Relaxed crystal structures

K2Y2As2O (I4/mmm), relaxed in r2SCAN:
{"group": "I4/mmm", "cell": {"a": 4.655, "c": 16.986}, "sites": [["Y", "4c", 0, 0.5, 0], ["K", "4e", 0, 0, 0.183], ["As", "4e", 0, 0, 0.3884], ["O", "2a", 0, 0, 0]]}

Ba2Sr2As2O (I4/mmm), relaxed in r2SCAN:
{"group": "I4/mmm", "cell": {"a": 4.927, "c": 17.136}, "sites": [["Sr", "4c", 0, 0.5, 0], ["Ba", "4e", 0, 0, 0.1717], ["As", "4e", 0, 0, 0.3691], ["O", "2a", 0, 0, 0]]}
